Relaxed structures: Fm-3m KCl(100) on Pmn21 Cu3AsS4(110)

6 cells of KCl(100) on 2 of Cu3AsS4(110), with [001] along [001]; the film is strained by +3.9% and −2.1% in the plane and +0.1% along its normal. The learned potential PET-MAD placed the film on the substrate, for up to three pairs of terminations. DFT then relaxed up to 6 Å on each side of the interface, with the rest of the substrate held and the rest of the film rigid, and the same atoms of each slab alone.

The interface (20 As, 36 Cl, 60 Cu, 36 K and 80 S atoms), relaxed in r2SCAN+rVV10:
232
Lattice="6.1074 0 0 0 19.4467 0 0 0 56" pbc="T T F"
S 3.785 2.035 7.312
S 3.785 11.758 7.312
S 0.773 4.373 7.785
S 0.773 14.097 7.785
Cu 5.856 2.414 7.973
Cu 5.856 12.138 7.973
Cu 2.853 3.802 8.274
Cu 2.853 13.525 8.274
S 3.757 8.398 8.447
S 3.757 18.122 8.447
S 0.78 0.653 8.815
S 0.78 10.377 8.815
As 3.045 0.705 8.915
As 3.045 10.428 8.915
Cu 5.821 8.487 9.155
Cu 5.821 18.211 9.155
As 0.02 4.949 9.776
S 3.888 5.043 9.753
As 0.02 14.672 9.776
S 3.888 14.767 9.753
S 0.856 6.981 10.234
Cu 3.115 7.124 10.187
S 0.856 16.704 10.234
Cu 3.115 16.847 10.187
Cu 6.067 1.437 10.815
Cu 6.067 11.16 10.815
S 3.796 1.427 10.929
S 3.796 11.15 10.929
S 0.765 3.526 11.328
Cu 3.044 3.56 11.291
S 0.765 13.249 11.328
Cu 3.044 13.284 11.291
S 3.849 7.721 12.225
Cu 6.103 7.721 12.215
S 3.849 17.444 12.225
Cu 6.103 17.444 12.215
S 0.753 0.115 12.534
S 0.753 9.838 12.534
Cu 3.01 0.062 12.567
Cu 3.01 9.786 12.567
Cu 6.064 4.267 13.323
Cu 6.064 13.99 13.323
S 3.807 4.242 13.379
S 3.807 13.965 13.379
S 0.817 6.306 13.793
As 3.055 6.324 13.773
S 0.817 16.029 13.793
As 3.055 16.047 13.773
As 0.002 0.792 14.542
S 3.871 0.81 14.522
As 0.002 10.516 14.542
S 3.871 10.533 14.522
S 0.753 2.874 14.936
S 0.753 12.598 14.936
Cu 3.01 2.849 14.992
Cu 3.01 12.572 14.992
Cu 6.064 7.054 15.748
Cu 6.064 16.777 15.748
S 3.807 7.001 15.78
S 3.807 16.724 15.78
S 0.779 9.144 16.119
Cu 3.048 9.139 16.124
S 0.779 18.867 16.119
Cu 3.048 18.863 16.124
S 3.833 3.506 17.011
Cu 6.101 3.51 17.006
S 3.833 13.229 17.011
Cu 6.101 13.233 17.006
S 0.753 5.648 17.35
S 0.753 15.372 17.35
Cu 3.01 5.596 17.382
Cu 3.01 15.319 17.382
Cu 6.064 0.077 18.138
Cu 6.064 9.8 18.138
S 3.807 0.052 18.194
S 3.807 9.775 18.194
S 0.817 2.116 18.608
As 3.055 2.134 18.588
S 0.817 11.839 18.608
As 3.055 11.857 18.588
S 3.871 6.344 19.337
S 3.871 16.067 19.337
As 0.002 6.326 19.357
As 0.002 16.049 19.357
S 0.753 8.408 19.751
Cu 3.01 8.383 19.807
S 0.753 18.131 19.751
Cu 3.01 18.106 19.807
S 3.807 2.811 20.595
Cu 6.064 2.864 20.562
S 3.807 12.534 20.595
Cu 6.064 12.587 20.562
Cu 3.048 4.95 20.939
S 0.779 4.954 20.934
S 0.779 14.677 20.934
Cu 3.048 14.673 20.939
S 3.833 9.039 21.826
Cu 6.101 9.043 21.821
S 3.833 18.762 21.826
Cu 6.101 18.767 21.821
Cu 3.01 1.406 22.197
S 0.753 1.459 22.165
Cu 3.01 11.129 22.197
S 0.753 11.182 22.165
S 3.807 5.585 23.009
Cu 6.064 5.611 22.953
S 3.807 15.309 23.009
Cu 6.064 15.334 22.953
S 0.817 7.65 23.423
As 3.055 7.667 23.403
S 0.817 17.373 23.423
As 3.055 17.391 23.403
As 0.002 2.136 24.172
S 3.871 2.154 24.152
As 0.002 11.859 24.172
S 3.871 11.877 24.152
S 0.753 4.218 24.566
Cu 3.01 4.193 24.622
S 0.753 13.941 24.566
Cu 3.01 13.916 24.622
S 3.816 8.319 25.428
Cu 6.059 8.372 25.37
S 3.811 18.051 25.433
Cu 6.059 18.096 25.381
S 0.795 0.735 25.722
Cu 3.059 0.736 25.732
Cu 3.055 10.442 25.704
S 0.797 10.451 25.707
S 3.83 4.902 26.634
S 3.832 14.661 26.615
Cu 6.1 4.843 26.659
Cu 6.1 14.59 26.654
S 0.777 6.99 26.953
S 0.751 16.734 26.999
Cu 3.028 6.993 27.147
Cu 3.004 16.744 27.159
S 3.893 1.441 27.747
Cu 0.051 11.065 27.739
S 3.899 11.176 27.693
Cu 0.056 1.314 27.774
As 3.086 13.214 28.144
S 0.831 3.394 28.213
As 3.075 3.484 28.203
S 0.844 13.129 28.183
Cu 2.801 9.67 28.816
Cu 2.789 19.361 28.843
As 0.042 7.741 28.952
As 6.106 17.431 29.027
S 3.879 7.791 29.115
S 3.838 17.46 29.161
S 0.703 0.017 29.506
S 0.714 9.774 29.458
Cu 5.89 4.591 29.708
Cu 5.894 14.276 29.718
Cu 2.85 6.069 29.986
Cu 2.864 15.713 30.063
S 3.812 4.068 30.207
S 3.811 13.703 30.167
S 0.738 6.407 30.547
S 0.756 16.076 30.601
K 5.132 1.801 33.005
Cl 2.075 1.859 33.029
K 5.366 8.364 33.046
K 2.273 11.57 33.006
Cl 5.331 11.642 33.025
Cl 2.333 8.343 33.105
K 2.039 18.131 33.051
Cl 5.075 18.083 33.108
Cl 5.175 4.993 33.157
Cl 2.212 14.829 33.153
K 5.247 14.868 33.244
K 2.143 5.031 33.257
K 2.137 1.839 36.178
Cl 5.191 1.86 36.163
K 5.216 5.088 36.244
Cl 5.282 8.332 36.168
K 2.227 8.363 36.203
Cl 2.213 11.595 36.156
K 5.266 11.572 36.172
K 2.18 14.829 36.247
Cl 2.122 18.06 36.175
K 5.177 18.088 36.209
Cl 2.163 5.098 36.256
Cl 5.234 14.829 36.251
Cl 2.173 1.86 39.319
K 5.227 1.86 39.319
K 2.173 5.101 39.319
Cl 5.227 5.101 39.319
Cl 2.173 8.342 39.319
K 5.227 8.342 39.319
K 2.173 11.583 39.319
Cl 5.227 11.583 39.319
Cl 2.173 14.824 39.319
K 5.227 14.824 39.319
K 2.173 18.065 39.319
Cl 5.227 18.065 39.319
K 2.173 1.86 42.442
Cl 5.227 1.86 42.442
Cl 2.173 5.101 42.442
K 5.227 5.101 42.442
K 2.173 8.342 42.442
Cl 5.227 8.342 42.442
Cl 2.173 11.583 42.442
K 5.227 11.583 42.442
K 2.173 14.824 42.442
Cl 5.227 14.824 42.442
Cl 2.173 18.065 42.442
K 5.227 18.065 42.442
Cl 2.179 1.861 45.564
K 5.235 1.867 45.564
K 2.181 5.108 45.564
Cl 5.233 5.102 45.564
Cl 2.179 8.344 45.564
K 5.235 8.35 45.564
K 2.181 11.591 45.564
Cl 5.233 11.585 45.564
Cl 2.179 14.826 45.564
K 5.235 14.832 45.564
K 2.181 18.073 45.564
Cl 5.233 18.067 45.564
K 2.175 1.864 48.651
Cl 5.229 1.862 48.679
Cl 2.175 5.103 48.679
K 5.229 5.105 48.651
K 2.175 8.346 48.651
Cl 5.229 8.345 48.679
Cl 2.175 11.586 48.679
K 5.229 11.587 48.651
K 2.175 14.828 48.651
Cl 5.229 14.827 48.679
Cl 2.175 18.068 48.679
K 5.229 18.069 48.651

The strained slab of Fm-3m KCl(100) alone (36 Cl and 36 K atoms), relaxed in r2SCAN+rVV10:
72
Lattice="6.1074 0 0 0 19.4467 0 0 0 28.8" pbc="T T F"
Cl 2.181 1.864 6.611
K 5.236 1.865 6.635
K 2.179 5.104 6.638
Cl 5.233 5.109 6.603
Cl 2.172 8.35 6.606
K 5.226 8.352 6.633
K 2.172 11.59 6.634
Cl 5.225 11.588 6.61
Cl 2.176 14.834 6.603
K 5.231 14.834 6.637
K 2.183 18.078 6.636
Cl 5.237 18.076 6.605
K 2.178 1.862 9.718
Cl 5.23 1.862 9.72
Cl 2.177 5.102 9.721
K 5.231 5.103 9.713
K 2.175 8.35 9.716
Cl 5.227 8.344 9.722
Cl 2.173 11.585 9.72
K 5.228 11.582 9.716
K 2.176 14.824 9.714
Cl 5.228 14.826 9.72
Cl 2.178 18.068 9.722
K 5.232 18.069 9.717
Cl 2.173 1.859 12.837
K 5.227 1.859 12.837
K 2.173 5.1 12.837
Cl 5.227 5.1 12.837
Cl 2.173 8.341 12.837
K 5.227 8.341 12.837
K 2.173 11.582 12.837
Cl 5.227 11.582 12.837
Cl 2.173 14.823 12.837
K 5.227 14.823 12.837
K 2.173 18.065 12.837
Cl 5.227 18.065 12.837
K 2.173 1.859 15.96
Cl 5.227 1.859 15.96
Cl 2.173 5.1 15.96
K 5.227 5.1 15.96
K 2.173 8.341 15.96
Cl 5.227 8.341 15.96
Cl 2.173 11.582 15.96
K 5.227 11.582 15.96
K 2.173 14.823 15.96
Cl 5.227 14.823 15.96
Cl 2.173 18.065 15.96
K 5.227 18.065 15.96
Cl 2.179 1.861 19.082
K 5.235 1.867 19.082
K 2.181 5.108 19.082
Cl 5.233 5.102 19.082
Cl 2.179 8.343 19.082
K 5.235 8.349 19.082
K 2.181 11.59 19.082
Cl 5.233 11.584 19.082
Cl 2.179 14.825 19.082
K 5.235 14.831 19.082
K 2.181 18.072 19.082
Cl 5.233 18.066 19.082
K 2.175 1.863 22.169
Cl 5.229 1.862 22.197
Cl 2.175 5.103 22.197
K 5.229 5.104 22.169
K 2.175 8.345 22.169
Cl 5.229 8.344 22.197
Cl 2.175 11.585 22.197
K 5.229 11.586 22.169
K 2.175 14.828 22.169
Cl 5.229 14.826 22.197
Cl 2.175 18.067 22.197
K 5.229 18.069 22.169
